Relaxed surfaces of NiSi64 (R-3m)

Miller indices refer to the conventional cell with roughly a = 15.5 Å, c = 19.0 Å. A slab's termination, or an adsorbate's site, needn't be the most stable one. Unless it was free, the lattice is the bulk crystal's, which may come from another functional.

A (02-21) slab (2 Ni and 128 Si atoms), relaxed in r2SCAN:
130
Lattice="15.4097 0 0 -7.7048 13.3673 0 0 0 24.2833" pbc="T T F"
Si -5.84 10.854 6.623
Si 5.84 10.854 6.623
Si 0 1.102 6.703
Si -3.877 7.672 6.705
Si 3.877 7.672 6.705
Si 7.705 0.952 6.772
Si -1.917 4.368 6.993
Si 1.917 4.368 6.993
Si -5.972 13.088 7.254
Si 5.972 13.088 7.254
Si 5.762 4.253 7.588
Si 9.648 4.253 7.588
Si 0 7.627 7.582
Si 7.705 7.61 7.592
Si -2.027 11.022 7.617
Si 2.027 11.022 7.617
Si 0 3.249 7.701
Si -3.999 9.828 7.668
Si 3.999 9.828 7.668
Si 7.705 9.94 7.744
Si -2.061 6.581 7.751
Si 2.061 6.581 7.751
Si 5.647 6.574 7.837
Si 9.762 6.574 7.837
Si 3.646 0.841 7.879
Si 11.763 0.841 7.879
Si 7.705 3.036 7.896
Si 3.72 3.202 7.863
Si 11.69 3.202 7.863
Si 0 9.919 7.93
Si -1.868 13.312 7.949
Si 1.868 13.312 7.949
Ni 7.705 13.327 8.922
Si 2.154 0.213 9.844
Si 13.255 0.213 9.844
Si 0 3.358 10.071
Si -1.94 6.703 10.135
Si 1.94 6.703 10.135
Si -3.848 10.029 10.074
Si 3.848 10.029 10.074
Si 7.705 9.983 10.126
Si 3.9 3.425 10.247
Si 11.51 3.425 10.247
Si 5.822 6.685 10.239
Si 9.588 6.685 10.239
Si 7.705 3.293 10.285
Si 0 10.021 10.329
Si -1.906 13.326 10.305
Si 1.906 13.326 10.305
Si 0 5.586 10.836
Si 7.705 12.234 10.806
Si 1.942 2.305 10.9
Si 13.468 2.305 10.9
Si -3.895 12.23 10.913
Si 3.895 12.23 10.913
Si 5.762 2.208 11.041
Si 9.647 2.208 11.041
Si 3.88 5.634 11.009
Si 11.53 5.634 11.009
Si -1.972 8.914 10.965
Si 1.972 8.914 10.965
Si 5.773 8.924 10.954
Si 9.637 8.924 10.954
Si 7.705 5.514 11.089
Si 0 12.245 11.113
Si 1.943 2.255 13.242
Si 13.467 2.255 13.242
Si 0 5.585 13.17
Si 7.705 12.316 13.194
Si -1.972 8.917 13.318
Si 1.972 8.917 13.318
Si 5.773 8.907 13.329
Si 9.637 8.907 13.329
Si -3.88 12.196 13.274
Si 3.88 12.196 13.274
Si 5.763 2.158 13.383
Si 9.647 2.158 13.383
Si 3.895 5.6 13.37
Si 11.515 5.6 13.37
Si 0 12.244 13.448
Si 7.705 5.596 13.477
Si 3.805 1.038 14.037
Si 11.605 1.038 14.037
Si 0 1.17 13.998
Si -1.906 4.504 13.979
Si 1.906 4.504 13.979
Si 0 7.809 13.955
Si -5.822 11.145 14.044
Si 5.822 11.145 14.044
Si -1.94 11.128 14.148
Si 1.94 11.128 14.148
Si 7.705 1.105 14.212
Si -3.848 7.802 14.209
Si 3.848 7.802 14.209
Si 7.705 7.848 14.157
Si 5.551 4.25 14.44
Si 9.859 4.25 14.44
Ni 7.705 4.504 15.361
Si -1.868 4.518 16.334
Si 1.868 4.518 16.334
Si 3.985 1.261 16.42
Si 11.425 1.261 16.42
Si 0 1.427 16.387
Si 4.058 3.623 16.405
Si 11.351 3.623 16.405
Si 0 7.912 16.354
Si -5.647 11.257 16.446
Si 5.647 11.257 16.446
Si 7.705 7.89 16.54
Si -2.061 11.25 16.532
Si 2.061 11.25 16.532
Si 7.705 1.214 16.582
Si -3.999 8.002 16.615
Si 3.999 8.002 16.615
Si 1.943 0.21 16.695
Si 13.466 0.21 16.695
Si -2.027 6.808 16.666
Si 2.027 6.808 16.666
Si 0 10.204 16.701
Si 7.705 10.22 16.691
Si 5.972 4.742 17.03
Si 9.437 4.742 17.03
Si 5.788 0.096 17.29
Si 9.622 0.096 17.29
Si 0 3.511 17.512
Si 7.705 3.361 17.58
Si -3.877 10.159 17.578
Si 3.877 10.159 17.578
Si 5.84 6.977 17.66
Si 9.57 6.977 17.66

A (40-41) slab (4 Ni and 256 Si atoms), relaxed in r2SCAN:
260
Lattice="15.4097 0 0 -7.7048 25.6003 0 0 0 25.931" pbc="T T F"
Si 14.176 0.405 6.835
Si 1.251 0.457 6.848
Si 8.894 0.547 7.013
Si -0.675 6.929 6.982
Si 4.594 6.945 7.029
Si -0.728 19.802 6.992
Si 7.022 19.751 7.004
Si 5.766 3.066 7.133
Si 7.738 9.454 7.15
Si 8.963 13.347 7.082
Si 1.262 13.369 7.055
Si -1.849 15.887 7.1
Si 5.865 15.883 7.104
Si -3.838 22.216 7.23
Si 3.907 22.22 7.208
Si 11.591 9.393 7.294
Si 6.64 1.011 7.577
Si 12.456 7.322 7.559
Si 6.849 7.404 7.587
Si -1.003 13.825 7.572
Si 6.71 13.819 7.591
Si -2.994 20.137 7.585
Si 4.754 20.142 7.582
Si 1.837 2.519 7.72
Si 13.598 2.482 7.672
Si 9.515 2.557 7.836
Si 3.988 8.963 7.844
Si -0.069 8.927 7.864
Si 1.89 15.393 7.851
Si 9.576 15.386 7.856
Si -0.059 21.788 7.872
Si 7.609 21.765 7.883
Si -0.005 3.674 8.429
Si -3.731 16.172 8.548
Si 3.883 3.372 8.573
Si 11.593 3.356 8.598
Si 7.581 3.57 8.575
Si 1.953 9.823 8.633
Si 9.626 9.773 8.572
Si -1.963 10.001 8.596
Si 5.922 9.984 8.564
Si 3.986 16.181 8.551
Si -0.057 16.385 8.591
Si 7.637 16.385 8.618
Si -5.747 22.646 8.587
Si 2.012 22.616 8.586
Si -1.995 22.804 8.582
Si 5.703 22.828 8.617
Ni -0.011 1.31 8.729
Si 3.881 5.733 8.95
Si -0.021 18.707 8.939
Si 11.561 5.71 8.971
Si 9.592 12.116 9.02
Si 1.892 12.178 9.009
Si -3.855 18.503 9.003
Si 3.865 18.518 9.002
Si 7.646 18.695 9.041
Si -5.884 25.018 8.958
Si 1.868 24.966 8.967
Si 5.86 25.142 9.029
Si 7.679 5.843 9.095
Si -0.054 5.923 9.054
Si -1.886 12.285 9.069
Si 5.828 12.267 9.074
Si -1.926 25.076 9.093
Si 3.769 0.025 10.2
Si 11.538 0.021 10.158
Si 1.967 6.41 10.182
Si 9.666 6.385 10.244
Si 3.851 12.795 10.224
Si 11.532 12.802 10.21
Si -5.77 19.22 10.197
Si 1.957 19.239 10.187
Si 5.711 6.377 10.317
Si 13.433 6.397 10.311
Si 0.035 12.804 10.349
Si -1.993 19.238 10.307
Si 5.753 19.207 10.33
Si 0.039 25.586 10.336
Si 7.753 12.801 10.365
Si 7.729 25.487 10.467
Si 5.751 8.73 10.635
Si 3.858 2.321 10.679
Si 7.734 2.343 10.657
Si 11.539 2.306 10.719
Si 1.94 8.707 10.729
Si 9.646 8.703 10.656
Si -1.922 8.751 10.666
Si -3.842 15.111 10.67
Si 3.874 15.11 10.67
Si 0.037 15.163 10.674
Si 7.736 15.152 10.682
Si -5.749 21.531 10.67
Si 1.967 21.532 10.685
Si -1.92 21.58 10.66
Si 5.788 21.56 10.671
Si 0.017 2.307 10.76
Ni -0.016 18.44 11.217
Si 1.951 2.929 11.914
Si 5.797 2.901 11.9
Si 9.623 2.929 11.928
Si 13.482 2.92 11.916
Si -0.007 9.321 11.925
Si 3.874 9.302 11.925
Si 7.699 9.264 11.879
Si 11.553 9.289 11.913
Si -1.921 15.679 11.921
Si 1.961 15.712 11.913
Si 5.791 15.714 11.915
Si 9.653 15.745 11.897
Si -3.843 22.135 11.904
Si 0.018 22.095 11.913
Si 3.872 22.123 11.925
Si 7.726 22.072 11.917
Si 3.831 24.451 12.24
Si 9.66 5.243 12.33
Si 1.96 5.254 12.26
Si 3.857 11.62 12.296
Si 11.578 11.615 12.273
Si 1.992 18.03 12.299
Si 9.652 18.065 12.27
Si -3.89 24.457 12.279
Si 5.764 5.217 12.36
Si 13.437 5.242 12.36
Si -0.021 11.632 12.374
Si 7.682 11.576 12.358
Si -1.972 17.999 12.382
Si 5.751 18.037 12.368
Si 0.017 24.414 12.367
Si 7.729 24.359 12.47
Si 0.017 5.913 13.416
Si 7.706 5.835 13.515
Si 1.937 12.212 13.52
Si 9.681 12.239 13.5
Si 7.728 18.628 13.503
Si 0.021 18.67 13.542
Si -1.948 25.027 13.49
Si 5.729 25.013 13.505
Si 3.84 5.802 13.592
Si 11.55 5.807 13.647
Si -1.955 12.207 13.594
Si 5.716 12.25 13.607
Si -3.877 18.636 13.591
Si 3.847 18.649 13.614
Si -5.747 25.027 13.638
Si 1.951 25.023 13.571
Si 5.798 1.733 13.948
Si 9.635 14.558 13.938
Si -3.835 20.956 13.947
Si 9.63 1.747 13.969
Si 13.488 1.718 13.954
Si 1.953 1.762 13.979
Si 3.848 8.119 13.963
Si 11.58 8.134 13.983
Si 0.008 8.199 13.987
Si 7.715 8.155 13.959
Si -1.937 14.534 13.986
Si 1.92 14.526 13.953
Si 5.751 14.576 13.976
Si 7.702 20.939 13.971
Si 0.009 20.99 13.999
Si 3.845 20.971 13.989
Ni 7.712 11.817 14.68
Si -0.002 2.352 15.132
Si 3.893 2.344 15.19
Si 7.709 2.298 15.218
Si 11.572 2.342 15.165
Si -1.926 8.713 15.246
Si 1.963 8.697 15.236
Si 5.766 8.73 15.173
Si 9.649 8.697 15.212
Si -3.878 15.15 15.199
Si 0.001 15.084 15.215
Si 7.706 15.094 15.201
Si 3.815 15.156 15.197
Si -1.953 21.545 15.215
Si 1.935 21.549 15.248
Si 5.781 21.523 15.218
Si -5.761 21.557 15.162
Si -0.039 4.762 15.403
Si 7.708 4.653 15.546
Si 0.028 17.441 15.541
Si 7.722 17.455 15.534
Si -2.006 23.893 15.544
Si 9.706 11.032 15.58
Si 1.988 11.053 15.56
Si 1.954 23.868 15.648
Si 5.725 23.873 15.557
Si 3.826 4.642 15.674
Si 11.604 4.626 15.722
Si -1.947 11.035 15.652
Si 5.75 11.019 15.722
Si -3.863 17.463 15.666
Si 3.819 17.459 15.675
Si -5.751 23.857 15.711
Si 0.035 11.573 16.803
Si -1.868 17.985 16.821
Si 5.824 17.965 16.824
Si 7.634 24.343 16.839
Si -0.043 24.396 16.784
Si 1.833 5.091 16.872
Si 9.595 5.136 16.859
Si 5.794 5.292 16.853
Si 13.574 5.258 16.913
Si 3.826 11.723 16.906
Si 11.57 11.75 16.885
Si 9.605 18.109 16.87
Si 1.904 18.166 16.873
Si -3.831 24.537 16.926
Si 3.855 24.533 16.907
Si 7.741 11.548 16.956
Ni 0.024 3.397 17.165
Si 7.58 1.071 17.3
Si 3.873 1.302 17.297
Si 11.605 1.29 17.286
Si 1.819 7.415 17.287
Si 9.742 7.434 17.267
Si -1.868 7.623 17.329
Si 5.807 7.628 17.279
Si 0.131 13.856 17.298
Si 7.792 13.873 17.285
Si -3.93 14.091 17.318
Si 3.791 14.079 17.302
Si -1.846 20.29 17.266
Si 5.671 20.258 17.262
Si -5.808 20.459 17.276
Si 0.001 1.005 17.44
Si 1.874 20.502 17.355
Si 9.518 2.09 18.028
Si 3.747 8.441 18.043
Si 7.847 8.496 18.02
Si -1.819 14.867 18.004
Si 5.866 14.903 18.026
Si -3.76 21.313 18.045
Si 7.558 21.328 18.023
Si 1.839 2.164 18.177
Si 13.606 2.188 18.209
Si 6.673 3.709 18.315
Si 0.879 9.992 18.288
Si 10.746 10.097 18.307
Si 1.046 16.537 18.285
Si 8.702 16.523 18.316
Si -0.897 22.834 18.287
Si 4.725 22.902 18.32
Si 11.58 8.015 18.611
Si 3.855 20.83 18.645
Si 5.769 1.661 18.694
Si 0.026 7.931 18.747
Si 1.916 14.475 18.714
Si 9.584 14.464 18.717
Si -0.049 20.773 18.744
Si 3.137 10.472 18.811
Si -1.228 16.895 18.832
Si 8.943 4.1 18.902
Si 8.483 10.48 18.911
Si 6.431 16.927 18.881
Si -3.143 23.331 18.859
Si 6.995 23.335 18.911
Si 1.261 4.23 19.086
Si -1.222 4.26 19.059

A (10-14) slab (3 Ni and 192 Si atoms), relaxed in r2SCAN with the first 65 atoms held:
195
Lattice="15.4097 0 0 0 18.8768 0 0 0 26.2816" pbc="T T F"
Si 0 1.969 11.446
Si 3.851 1.996 11.485
Si 7.705 1.983 11.462
Si 11.558 1.996 11.485
Si 0 4.309 11.514
Si 7.705 4.343 11.474
Si 3.86 4.356 11.513
Si 11.55 4.356 11.513
Si 0 11.433 11.505
Si 3.848 11.417 11.464
Si 7.705 11.433 11.495
Si 11.561 11.417 11.464
Si 0 13.793 11.482
Si 3.855 13.776 11.451
Si 7.705 13.796 11.46
Si 11.555 13.776 11.451
Si 1.923 1.203 12.581
Si 5.782 1.204 12.586
Si 9.627 1.204 12.586
Si 13.487 1.203 12.581
Si 1.939 8.293 12.601
Si 5.772 8.276 12.577
Si 9.638 8.276 12.577
Si 13.471 8.293 12.601
Si 1.933 10.648 12.606
Si 5.766 10.631 12.581
Si 9.644 10.631 12.581
Si 13.477 10.648 12.606
Si 1.923 17.72 12.596
Si 5.782 17.721 12.602
Si 9.628 17.721 12.602
Si 13.487 17.72 12.596
Si 0 5.128 13.722
Si 3.85 5.148 13.731
Si 7.705 5.131 13.7
Si 11.56 5.148 13.731
Si 0 7.491 13.687
Si 3.856 7.507 13.718
Si 7.705 7.49 13.677
Si 11.553 7.507 13.718
Si 0 14.581 13.708
Si 3.845 14.567 13.67
Si 7.705 14.615 13.669
Si 11.564 14.567 13.67
Si 0 16.941 13.72
Si 3.854 16.928 13.697
Si 11.556 16.928 13.697
Si 7.705 16.955 13.736
Si 1.924 1.993 14.802
Si 5.782 1.992 14.812
Si 9.628 1.992 14.812
Si 13.486 1.993 14.802
Si 1.924 4.351 14.836
Si 5.782 4.352 14.826
Si 9.628 4.352 14.826
Si 13.486 4.351 14.836
Si 1.93 11.433 14.829
Si 5.736 11.401 14.807
Si 9.674 11.401 14.807
Si 13.479 11.433 14.829
Ni 7.705 12.611 14.819
Si 1.93 13.788 14.809
Si 5.736 13.821 14.831
Si 9.674 13.821 14.831
Si 13.479 13.788 14.809
Si 7.708 5.06 6.89
Si 7.649 14.494 6.927
Si 11.625 14.487 6.875
Si 4.582 7.507 7.07
Si 12.262 7.453 7.075
Si 4.549 16.969 7.098
Si 14.728 16.953 7.103
Si 14.612 7.321 7.419
Si 4.111 5.35 7.567
Si 6.841 7.033 7.613
Si 4.036 14.823 7.606
Si 15.247 14.808 7.594
Si 6.812 16.482 7.594
Si 12.461 16.46 7.595
Si 13.514 1.599 7.743
Si 15.359 5.211 7.661
Si 11.786 5.312 7.657
Si 5.791 1.766 7.79
Si 5.769 11.187 7.793
Si 13.481 11.206 7.795
Si 2.061 4.329 8.021
Si 13.511 3.877 8.06
Si 5.939 4.071 8.106
Si 9.642 4.463 8.147
Si 5.855 13.498 8.066
Si 13.404 13.519 8.078
Si 1.939 13.892 8.121
Si 9.648 13.907 8.052
Si 1.99 2.098 8.583
Si 9.675 2.178 8.629
Si 1.945 11.611 8.624
Si 9.644 11.64 8.614
Si 7.611 1.229 9.189
Si 11.708 1.203 9.217
Si 15.331 1.189 9.21
Si 3.872 8.26 9.211
Si 11.612 8.267 9.203
Si 3.965 10.627 9.209
Si 11.666 10.636 9.206
Si 7.589 10.692 9.216
Si 15.281 10.749 9.244
Si 4.018 1.202 9.252
Si 7.736 8.341 9.297
Si 0.017 8.418 9.286
Si 3.902 17.722 9.257
Si 11.552 17.742 9.297
Si 15.406 17.708 9.252
Si 7.733 17.762 9.287
Ni 15.357 6.167 9.804
Si 13.416 5.045 10.252
Si 5.763 5.099 10.318
Si 1.943 7.497 10.347
Si 9.676 7.502 10.328
Si 5.762 14.531 10.284
Si 9.629 14.547 10.347
Si 13.505 14.528 10.299
Si 1.947 16.945 10.335
Si 1.946 5.071 10.351
Si 9.628 5.147 10.423
Si 5.768 7.478 10.38
Si 13.47 7.504 10.416
Si 1.925 14.591 10.418
Si 5.787 16.911 10.403
Si 9.637 16.905 10.365
Si 13.505 16.909 10.403
Si 3.853 1.179 15.849
Si 11.546 1.2 15.88
Si 7.73 8.203 15.874
Si 0.019 8.258 15.899
Si 0.011 10.646 15.935
Si 7.693 17.736 15.926
Si 15.407 17.718 15.918
Si 0 1.208 15.958
Si 7.689 1.24 15.992
Si 3.839 8.29 15.968
Si 11.537 8.285 15.966
Si 3.843 10.647 15.981
Si 7.719 10.553 15.953
Si 11.573 10.642 15.967
Si 3.854 17.705 15.967
Si 11.555 17.721 15.954
Si 13.473 7.436 17.019
Si 5.776 7.467 17.024
Si 9.627 16.888 17.039
Si 1.823 5.105 17.102
Si 5.944 5.112 17.103
Si 9.564 5.112 17.091
Si 13.662 5.08 17.116
Si 1.912 7.473 17.07
Si 9.619 7.475 17.077
Si 9.744 14.541 17.08
Si 2.04 14.591 17.059
Si 5.574 14.592 17.084
Si 13.279 14.604 17.075
Si 5.804 16.936 17.076
Si 1.897 16.966 17.077
Si 13.498 16.969 17.072
Si 7.633 13.561 17.206
Si 15.359 13.775 17.617
Si 11.607 4.132 17.674
Si 3.882 4.177 17.664
Si 3.908 1.888 18.133
Si 11.503 1.855 18.173
Si 0.039 2.189 18.172
Si 7.842 2.258 18.215
Si 3.909 11.445 18.197
Si 7.567 11.437 18.165
Si 11.596 11.46 18.171
Si 15.296 11.534 18.193
Si 3.803 13.817 18.435
Si 0.048 4.513 18.542
Si 7.756 4.565 18.513
Si 11.515 13.833 18.485
Si 1.906 0.789 18.658
Si 13.55 0.831 18.671
Si 5.999 0.978 18.707
Si 6.664 8.788 18.737
Si 14.361 8.767 18.703
Si 1.853 10.449 18.706
Si 9.557 10.419 18.687
Si 8.736 18.198 18.725
Si 1.225 8.323 19.182
Si 8.935 8.289 19.215
Si 6.468 17.71 19.229
Si 1.337 17.493 19.334
Si 14.099 17.517 19.313
Si 13.469 10.727 19.446
Si 9.593 1.29 19.468
Si 5.766 10.739 19.534
Ni 0.023 0.412 19.694

A (0001) slab (2 Ni and 128 Si atoms), relaxed in r2SCAN with the first 65 atoms held:
130
Lattice="15.4097 0 0 -7.7048 13.3451 0 0 0 24.2738" pbc="T T F"
Si 0 0 10.196
Si 3.856 0.005 10.162
Si 7.705 0.003 10.206
Si 11.553 0.005 10.162
Si 1.933 3.337 10.162
Si 5.766 3.329 10.191
Si 9.644 3.329 10.191
Si 13.477 3.337 10.162
Si 0 6.677 10.171
Si 3.855 6.671 10.206
Si 7.705 6.687 10.191
Si 11.555 6.671 10.206
Si -1.923 10.007 10.171
Si 1.923 10.007 10.171
Si 5.781 10.003 10.162
Si 9.629 10.003 10.162
Si 0 4.445 10.937
Si 7.705 4.448 10.947
Si -3.855 11.123 10.937
Si 3.855 11.123 10.937
Si 1.939 1.119 10.953
Si 5.772 1.111 10.981
Si 9.638 1.111 10.981
Si 13.471 1.119 10.953
Si 3.848 4.443 10.981
Si 11.561 4.443 10.981
Si -1.923 7.787 10.972
Si 1.923 7.787 10.972
Si 5.781 7.791 10.981
Si 9.629 7.791 10.981
Si 0 11.117 10.972
Si 7.705 11.106 10.953
Si 1.969 1.137 13.308
Si 5.774 1.113 13.339
Si 9.635 1.113 13.339
Si 13.441 1.137 13.308
Si 3.851 4.444 13.339
Si 7.705 4.448 13.313
Si 11.558 4.444 13.339
Si 0 4.457 13.293
Si -1.923 7.787 13.333
Si 1.923 7.787 13.333
Si 5.782 7.788 13.339
Si 9.628 7.788 13.339
Si -3.845 11.117 13.293
Si 0 11.117 13.333
Si 3.845 11.117 13.293
Si 7.705 11.072 13.308
Ni 0 0 13.723
Si 7.705 2.228 14.112
Si 0 2.273 14.138
Si -1.923 5.557 14.107
Si 1.923 5.557 14.107
Si 5.782 5.558 14.112
Si 9.627 5.558 14.112
Si -3.854 8.901 14.107
Si 0 8.897 14.133
Si 3.854 8.901 14.107
Si -5.736 12.209 14.138
Si -1.93 12.232 14.107
Si 1.93 12.232 14.107
Si 5.736 12.209 14.138
Si 3.86 2.228 14.153
Si 11.55 2.228 14.153
Si 7.705 8.889 14.153
Si 3.909 2.257 6.637
Si 11.501 2.257 6.637
Si 7.705 8.831 6.637
Si 0 8.897 6.638
Ni 7.705 4.448 6.881
Si 7.705 2.257 7.126
Si 5.807 5.544 7.126
Si 9.603 5.544 7.126
Si -1.893 5.537 7.409
Si 1.893 5.537 7.409
Si -3.856 8.937 7.409
Si 3.856 8.937 7.409
Si -1.963 12.216 7.409
Si 1.963 12.216 7.409
Si 0 2.277 7.477
Si -5.733 12.207 7.477
Si 5.733 12.207 7.477
Si 0 0 7.792
Si 7.705 0.023 7.778
Si 3.865 0.166 7.767
Si 11.545 0.166 7.767
Si 2.076 3.264 7.767
Si 5.688 3.284 7.848
Si 9.721 3.284 7.848
Si 13.333 3.264 7.767
Si 3.872 6.661 7.778
Si 11.538 6.661 7.778
Si 0 6.821 7.793
Si 7.705 6.777 7.848
Si -1.798 9.935 7.793
Si 1.798 9.935 7.793
Si 5.916 9.915 7.767
Si 9.494 9.915 7.767
Si 0 0 16.159
Si 0 2.288 16.548
Si 3.985 2.301 16.511
Si 7.705 2.349 16.518
Si 11.424 2.301 16.511
Si 5.887 5.498 16.518
Si 9.523 5.498 16.518
Si -1.801 5.655 16.503
Si 1.801 5.655 16.503
Si 7.705 8.743 16.511
Si 0 8.897 16.501
Si -3.708 8.958 16.503
Si 3.708 8.958 16.503
Si -1.907 12.077 16.503
Si 1.907 12.077 16.503
Si -5.723 12.201 16.548
Si 5.723 12.201 16.548
Si 7.705 0.038 16.672
Si 3.885 6.653 16.672
Si 11.524 6.653 16.672
Si 3.919 0.023 16.912
Si 11.491 0.023 16.912
Si 1.98 3.382 16.912
Si 13.43 3.382 16.912
Si 5.766 9.939 16.912
Si 9.644 9.939 16.912
Si 5.818 3.359 17.512
Si 9.592 3.359 17.512
Si 7.705 6.627 17.512
Si 0 6.77 17.54
Si -1.842 9.96 17.54
Si 1.842 9.96 17.54

A (01-15) slab (3 Ni and 192 Si atoms), relaxed in r2SCAN:
195
Lattice="15.4097 0 0 7.7048 23.1177 0 0 0 24.5146" pbc="T T F"
Si 13.513 8.496 7.435
Si 17.306 8.496 7.434
Si 1.944 1.608 7.548
Si 13.463 1.605 7.548
Si 5.765 13.257 7.518
Si 9.645 13.258 7.516
Si 9.627 20.056 7.543
Si 21.188 20.056 7.544
Si 5.791 1.559 7.643
Si 9.616 1.558 7.642
Si 13.504 13.186 7.562
Si 17.316 13.186 7.562
Si 13.483 20.003 7.577
Si 17.333 20.002 7.576
Si 7.706 12.026 7.745
Si 3.845 0.318 7.814
Si 11.562 0.316 7.813
Si 15.409 0.358 7.777
Si 15.41 11.891 7.806
Si 11.546 11.966 7.767
Si 19.274 11.964 7.766
Si 7.703 0.277 7.862
Si 5.778 8.587 8.027
Si 9.631 8.59 8.034
Ni 7.705 7.439 8.057
Si 7.703 21.233 8.144
Si 3.745 9.724 8.183
Si 11.665 9.725 8.183
Si 15.41 9.651 8.216
Si 11.571 21.195 8.188
Si 15.408 21.156 8.214
Si 19.245 21.193 8.191
Si 7.703 9.847 8.485
Si 7.703 5.302 8.755
Si 13.489 6.787 9.025
Si 17.329 6.787 9.025
Si 15.409 5.508 9.088
Si 9.613 18.328 9.091
Si 21.209 18.325 9.087
Si 13.467 18.325 9.189
Si 17.352 18.324 9.189
Si 3.854 5.566 9.301
Si 11.554 5.566 9.301
Si 5.869 6.691 9.431
Si 9.54 6.689 9.432
Si 11.51 17.109 9.406
Si 15.409 17.096 9.415
Si 19.31 17.112 9.409
Si 1.942 2.305 9.779
Si 5.799 2.342 9.84
Si 9.61 2.341 9.838
Si 13.466 2.305 9.778
Si 5.791 13.839 9.794
Si 9.62 13.838 9.794
Si 13.484 13.853 9.804
Si 17.337 13.853 9.803
Si 7.706 17.277 9.916
Si 15.409 3.524 10.242
Si 3.857 3.527 10.385
Si 11.552 3.526 10.383
Si 7.705 3.603 10.364
Si 7.706 15.009 10.439
Si 11.547 15.034 10.406
Si 15.41 15.037 10.428
Si 19.274 15.035 10.405
Si 7.705 22.246 10.386
Si 11.569 22.245 10.436
Si 19.249 22.245 10.437
Si 3.865 10.649 10.491
Si 11.545 10.648 10.493
Si 15.41 10.628 10.499
Si 15.409 22.272 10.467
Si 7.705 10.683 10.716
Si 1.933 0.341 11.068
Si 13.476 0.342 11.068
Si 5.772 0.375 11.119
Si 9.637 0.375 11.119
Si 13.488 11.89 11.098
Si 17.332 11.891 11.097
Si 5.756 11.927 11.155
Si 9.654 11.927 11.155
Si 13.463 7.341 11.395
Si 17.357 7.341 11.395
Si 9.707 18.931 11.443
Si 21.111 18.93 11.44
Si 13.487 18.939 11.526
Si 17.332 18.94 11.525
Si 5.779 7.398 11.671
Si 9.63 7.399 11.672
Si 15.41 8.636 11.843
Si 7.704 20.342 11.826
Si 15.409 20.291 11.82
Si 3.837 8.699 11.863
Si 11.573 8.698 11.865
Si 11.577 20.315 11.853
Si 19.242 20.315 11.852
Si 7.705 8.701 12.023
Ni 7.705 17.995 12.257
Si 15.41 4.171 12.492
Si 11.541 4.173 12.65
Si 3.868 4.173 12.651
Si 7.705 4.235 12.672
Si 7.706 15.647 12.688
Si 11.577 15.675 12.663
Si 15.41 15.698 12.695
Si 19.242 15.674 12.662
Si 1.926 5.473 12.844
Si 13.484 5.473 12.843
Si 13.488 17.05 12.989
Si 17.332 17.05 12.989
Si 5.757 5.531 13.12
Si 9.652 5.531 13.12
Si 5.702 17.058 13.072
Si 9.708 17.06 13.075
Si 1.949 0.944 13.36
Si 13.461 0.945 13.359
Si 5.782 0.981 13.417
Si 9.627 0.981 13.417
Si 5.771 12.53 13.447
Si 9.639 12.53 13.447
Si 13.478 12.497 13.396
Si 17.343 12.496 13.395
Si 15.41 2.189 13.798
Si 3.84 2.223 14.023
Si 7.704 2.244 14.015
Si 11.569 2.224 14.021
Si 15.41 13.718 14.048
Si 3.848 9.345 14.13
Si 11.563 9.345 14.131
Si 7.705 13.743 14.129
Si 11.57 13.744 14.078
Si 19.25 13.744 14.078
Si 7.704 20.981 14.075
Si 11.545 20.954 14.109
Si 15.409 20.952 14.087
Si 19.273 20.955 14.108
Si 15.41 9.269 14.15
Si 7.706 9.348 14.272
Si 7.704 18.712 14.598
Si 13.505 10.53 14.676
Si 17.316 10.529 14.675
Si 5.762 10.566 14.735
Si 9.648 10.567 14.737
Si 13.482 22.136 14.712
Si 17.336 22.137 14.711
Si 9.618 22.151 14.721
Si 21.199 22.152 14.72
Si 13.575 6.182 15.083
Si 17.246 6.181 15.083
Si 11.509 18.877 15.105
Si 15.41 18.894 15.1
Si 19.31 18.88 15.109
Si 3.851 7.305 15.214
Si 11.56 7.306 15.213
Si 13.468 17.665 15.326
Si 17.352 17.665 15.326
Si 7.705 7.363 15.427
Si 9.61 17.664 15.428
Si 21.206 17.661 15.424
Si 5.785 6.084 15.49
Si 9.626 6.084 15.489
Si 15.411 7.569 15.759
Si 15.412 3.024 16.029
Si 3.96 3.148 16.332
Si 11.45 3.147 16.331
Si 7.705 3.22 16.298
Si 11.575 14.797 16.324
Si 15.411 14.833 16.3
Si 19.249 14.795 16.326
Si 7.707 14.756 16.371
Si 1.927 4.285 16.488
Si 13.484 4.282 16.481
Ni 15.409 5.433 16.458
Si 3.841 0.907 16.749
Si 11.568 0.905 16.748
Si 7.704 0.981 16.708
Si 7.706 12.514 16.738
Si 11.553 12.556 16.702
Si 15.412 12.595 16.652
Si 19.27 12.553 16.701
Si 15.409 0.845 16.77
Si 13.499 11.314 16.872
Si 17.324 11.312 16.871
Si 13.487 15.987 16.939
Si 17.337 15.986 16.938
Si 5.761 11.264 16.966
Si 9.651 11.266 16.967
Si 5.782 15.934 16.971
Si 9.631 15.934 16.971
Si 9.644 22.733 16.997
Si 21.174 22.731 16.998
Si 13.503 22.804 16.953
Si 17.315 22.803 16.952
Si 5.808 4.375 17.08
Si 9.602 4.375 17.08
